Relaxed structures: Fm-3m LiF(100) on P-421m BaTe3(001)

8 cells of LiF(100) on 1 of BaTe3(001), with [010] along [100]; the film is strained by +0.5% and +0.5% in the plane and −0.1% along its normal. The learned potential PET-MAD placed the film on the substrate, for up to three pairs of terminations. DFT then relaxed up to 6 Å on each side of the interface, with the rest of the substrate held and the rest of the film rigid, and the same atoms of each slab alone.

The interface (10 Ba, 72 F, 72 Li and 30 Te atoms), relaxed in r2SCAN+rVV10:
184
Lattice="7.9709 0 0 0 7.9709 0 0 0 56" pbc="T T F"
Te 6.367 2.402 7.596
Te 1.576 5.581 7.597
Te 7.957 3.99 9.247
Ba 7.967 0.017 9.682
Ba 3.975 4.002 9.682
Te 3.991 0.011 10.453
Te 2.314 1.675 11.946
Te 5.655 6.306 11.944
Te 6.323 2.346 11.988
Te 1.638 5.632 11.987
Te 0 3.985 13.612
Ba 0 0 14.149
Ba 3.985 3.985 14.149
Te 3.985 0 14.686
Te 2.385 1.601 16.346
Te 5.586 6.37 16.346
Te 6.37 2.385 16.378
Te 1.601 5.586 16.378
Te 0 3.985 18.038
Ba 0 0 18.576
Ba 3.985 3.985 18.576
Te 3.985 0 19.113
Te 2.385 1.601 20.773
Te 6.37 2.385 20.805
Te 1.601 5.586 20.805
Te 5.586 6.37 20.773
Te 0 3.985 22.465
Ba 0 0 23.002
Ba 3.985 3.985 23.002
Te 3.985 0 23.539
Te 2.358 1.623 25.15
Te 5.606 6.346 25.153
Te 6.33 2.345 25.29
Te 1.643 5.629 25.256
Te 0.011 3.995 26.791
Ba 3.967 3.979 27.527
Ba 7.964 7.951 27.527
Te 3.967 7.963 27.822
Te 2.418 1.544 29.521
Te 5.52 6.414 29.519
Li 1.988 0.041 32.533
F 3.976 0.042 32.528
Li 5.962 0.04 32.536
F 7.959 0.042 32.48
Li 3.974 2.029 32.535
F 5.971 2.038 32.474
F 1.957 2.06 32.548
F 3.975 4.027 32.479
F 7.959 4.028 32.469
F 1.979 6.017 32.474
Li 3.977 6.025 32.535
Li 7.951 2.033 32.576
Li 1.983 4.036 32.576
Li 5.966 4.018 32.577
F 5.993 5.995 32.555
Li 7.968 6.022 32.577
F 1.977 0.04 34.5
Li 3.974 0.043 34.491
F 5.973 0.045 34.502
Li 7.96 0.042 34.492
Li 1.982 2.034 34.505
F 3.977 2.04 34.501
Li 5.961 2.029 34.498
F 7.951 2.037 34.507
F 1.98 4.037 34.508
Li 3.974 4.028 34.493
F 5.969 4.018 34.509
Li 7.96 4.028 34.502
Li 1.989 6.027 34.497
F 3.972 6.015 34.501
Li 5.966 6.021 34.507
F 7.97 6.019 34.509
Li 1.982 0.042 36.486
F 3.974 0.043 36.48
Li 5.967 0.044 36.486
F 7.96 0.043 36.483
F 1.982 2.036 36.482
Li 3.975 2.036 36.486
F 5.966 2.034 36.486
Li 7.957 2.034 36.489
Li 1.982 4.031 36.489
F 3.974 4.028 36.483
Li 5.966 4.026 36.489
F 7.96 4.028 36.484
F 1.984 6.023 36.485
Li 3.973 6.021 36.486
F 5.968 6.021 36.482
Li 7.963 6.022 36.489
F 1.982 0.043 38.468
Li 3.975 0.043 38.468
F 5.968 0.043 38.468
Li 7.96 0.043 38.468
Li 1.982 2.036 38.468
F 3.975 2.036 38.468
Li 5.968 2.036 38.468
F 7.96 2.036 38.468
F 1.982 4.029 38.468
Li 3.975 4.029 38.468
F 5.968 4.029 38.468
Li 7.96 4.029 38.468
Li 1.982 6.021 38.468
F 3.975 6.021 38.468
Li 5.968 6.021 38.468
F 7.96 6.021 38.468
Li 1.982 0.043 40.45
F 3.975 0.043 40.45
Li 5.968 0.043 40.45
F 7.96 0.043 40.45
F 1.982 2.036 40.45
Li 3.975 2.036 40.45
F 5.968 2.036 40.45
Li 7.96 2.036 40.45
Li 1.982 4.029 40.45
F 3.975 4.029 40.45
Li 5.968 4.029 40.45
F 7.96 4.029 40.45
F 1.982 6.021 40.45
Li 3.975 6.021 40.45
F 5.968 6.021 40.45
Li 7.96 6.021 40.45
F 1.982 0.043 42.431
Li 3.975 0.043 42.431
F 5.968 0.043 42.431
Li 7.96 0.043 42.431
Li 1.982 2.036 42.431
F 3.975 2.036 42.431
Li 5.968 2.036 42.431
F 7.96 2.036 42.431
F 1.982 4.029 42.431
Li 3.975 4.029 42.431
F 5.968 4.029 42.431
Li 7.96 4.029 42.431
Li 1.982 6.021 42.431
F 3.975 6.021 42.431
Li 5.968 6.021 42.431
F 7.96 6.021 42.431
Li 1.982 0.043 44.413
F 3.975 0.043 44.413
Li 5.968 0.043 44.413
F 7.96 0.043 44.413
F 1.982 2.036 44.413
Li 3.975 2.036 44.413
F 5.968 2.036 44.413
Li 7.96 2.036 44.413
Li 1.982 4.029 44.413
F 3.975 4.029 44.413
Li 5.968 4.029 44.413
F 7.96 4.029 44.413
F 1.982 6.021 44.413
Li 3.975 6.021 44.413
F 5.968 6.021 44.413
Li 7.96 6.021 44.413
F 1.983 0.043 46.396
Li 3.98 0.045 46.407
F 5.969 0.043 46.396
Li 7.965 0.045 46.407
Li 1.987 2.037 46.407
F 3.976 2.036 46.396
Li 5.973 2.037 46.407
F 7.962 2.036 46.396
F 1.983 4.029 46.396
Li 3.98 4.03 46.407
F 5.969 4.029 46.396
Li 7.965 4.03 46.407
Li 1.987 6.023 46.407
F 3.976 6.021 46.396
Li 5.973 6.023 46.407
F 7.962 6.021 46.396
Li 1.985 0.042 48.335
Li 5.97 0.042 48.335
Li 3.977 2.034 48.335
Li 7.963 2.034 48.335
Li 1.985 4.027 48.335
Li 5.97 4.027 48.335
Li 3.977 6.02 48.335
Li 7.963 6.02 48.335
F 3.978 0.044 48.416
F 7.963 0.044 48.416
F 1.985 2.037 48.416
F 5.97 2.037 48.416
F 3.978 4.029 48.416
F 7.963 4.029 48.416
F 1.985 6.022 48.416
F 5.97 6.022 48.416

The strained slab of Fm-3m LiF(100) alone (72 F and 72 Li atoms), relaxed in r2SCAN+rVV10:
144
Lattice="7.9709 0 0 0 7.9709 0 0 0 30.24" pbc="T T F"
Li 1.98 0.045 7.227
F 3.974 0.046 7.168
Li 5.966 0.044 7.227
F 7.959 0.046 7.167
F 1.981 2.039 7.167
Li 3.974 2.039 7.227
F 5.966 2.039 7.167
Li 7.958 2.037 7.225
Li 1.981 4.029 7.227
F 3.973 4.031 7.167
Li 5.967 4.03 7.227
F 7.959 4.031 7.167
F 1.98 6.024 7.167
Li 3.973 6.021 7.226
F 5.966 6.023 7.168
Li 7.961 6.022 7.226
F 1.98 0.046 9.174
Li 3.973 0.044 9.159
F 5.966 0.046 9.174
Li 7.958 0.045 9.162
Li 1.98 2.038 9.162
F 3.973 2.039 9.174
Li 5.966 2.038 9.162
F 7.958 2.039 9.174
F 1.98 4.032 9.174
Li 3.973 4.031 9.163
F 5.966 4.032 9.174
Li 7.958 4.03 9.162
Li 1.98 6.023 9.162
F 3.973 6.024 9.174
Li 5.965 6.023 9.163
F 7.959 6.024 9.174
Li 1.98 0.046 11.156
F 3.973 0.047 11.155
Li 5.965 0.047 11.156
F 7.958 0.047 11.156
F 1.98 2.039 11.156
Li 3.973 2.038 11.156
F 5.965 2.039 11.156
Li 7.957 2.038 11.156
Li 1.98 4.032 11.156
F 3.973 4.032 11.156
Li 5.965 4.031 11.156
F 7.958 4.032 11.156
F 1.98 6.025 11.156
Li 3.972 6.026 11.156
F 5.965 6.025 11.155
Li 7.958 6.025 11.156
F 1.979 0.047 13.14
Li 3.972 0.047 13.14
F 5.964 0.047 13.14
Li 7.957 0.047 13.14
Li 1.979 2.04 13.14
F 3.972 2.04 13.14
Li 5.964 2.04 13.14
F 7.957 2.04 13.14
F 1.979 4.033 13.14
Li 3.972 4.033 13.14
F 5.964 4.033 13.14
Li 7.957 4.033 13.14
Li 1.979 6.025 13.14
F 3.972 6.025 13.14
Li 5.964 6.025 13.14
F 7.957 6.025 13.14
Li 1.979 0.047 15.122
F 3.972 0.047 15.122
Li 5.964 0.047 15.122
F 7.957 0.047 15.122
F 1.979 2.04 15.122
Li 3.972 2.04 15.122
F 5.964 2.04 15.122
Li 7.957 2.04 15.122
Li 1.979 4.033 15.122
F 3.972 4.033 15.122
Li 5.964 4.033 15.122
F 7.957 4.033 15.122
F 1.979 6.025 15.122
Li 3.972 6.025 15.122
F 5.964 6.025 15.122
Li 7.957 6.025 15.122
F 1.979 0.047 17.103
Li 3.972 0.047 17.103
F 5.964 0.047 17.103
Li 7.957 0.047 17.103
Li 1.979 2.04 17.103
F 3.972 2.04 17.103
Li 5.964 2.04 17.103
F 7.957 2.04 17.103
F 1.979 4.033 17.103
Li 3.972 4.033 17.103
F 5.964 4.033 17.103
Li 7.957 4.033 17.103
Li 1.979 6.025 17.103
F 3.972 6.025 17.103
Li 5.964 6.025 17.103
F 7.957 6.025 17.103
Li 1.979 0.047 19.085
F 3.972 0.047 19.085
Li 5.964 0.047 19.085
F 7.957 0.047 19.085
F 1.979 2.04 19.085
Li 3.972 2.04 19.085
F 5.964 2.04 19.085
Li 7.957 2.04 19.085
Li 1.979 4.033 19.085
F 3.972 4.033 19.085
Li 5.964 4.033 19.085
F 7.957 4.033 19.085
F 1.979 6.025 19.085
Li 3.972 6.025 19.085
F 5.964 6.025 19.085
Li 7.957 6.025 19.085
F 1.98 0.047 21.068
Li 3.977 0.049 21.079
F 5.966 0.047 21.068
Li 7.962 0.049 21.079
Li 1.984 2.041 21.079
F 3.973 2.04 21.068
Li 5.97 2.041 21.079
F 7.959 2.04 21.068
F 1.98 4.032 21.068
Li 3.977 4.034 21.079
F 5.966 4.032 21.068
Li 7.962 4.034 21.079
Li 1.984 6.027 21.079
F 3.973 6.025 21.068
Li 5.97 6.027 21.079
F 7.959 6.025 21.068
Li 1.982 0.045 23.007
Li 5.967 0.045 23.007
Li 3.974 2.038 23.007
Li 7.96 2.038 23.007
Li 1.982 4.031 23.007
Li 5.967 4.031 23.007
Li 3.974 6.024 23.007
Li 7.96 6.024 23.007
F 3.974 0.048 23.088
F 7.96 0.048 23.088
F 1.982 2.04 23.088
F 5.967 2.04 23.088
F 3.974 4.033 23.088
F 7.96 4.033 23.088
F 1.982 6.026 23.088
F 5.967 6.026 23.088
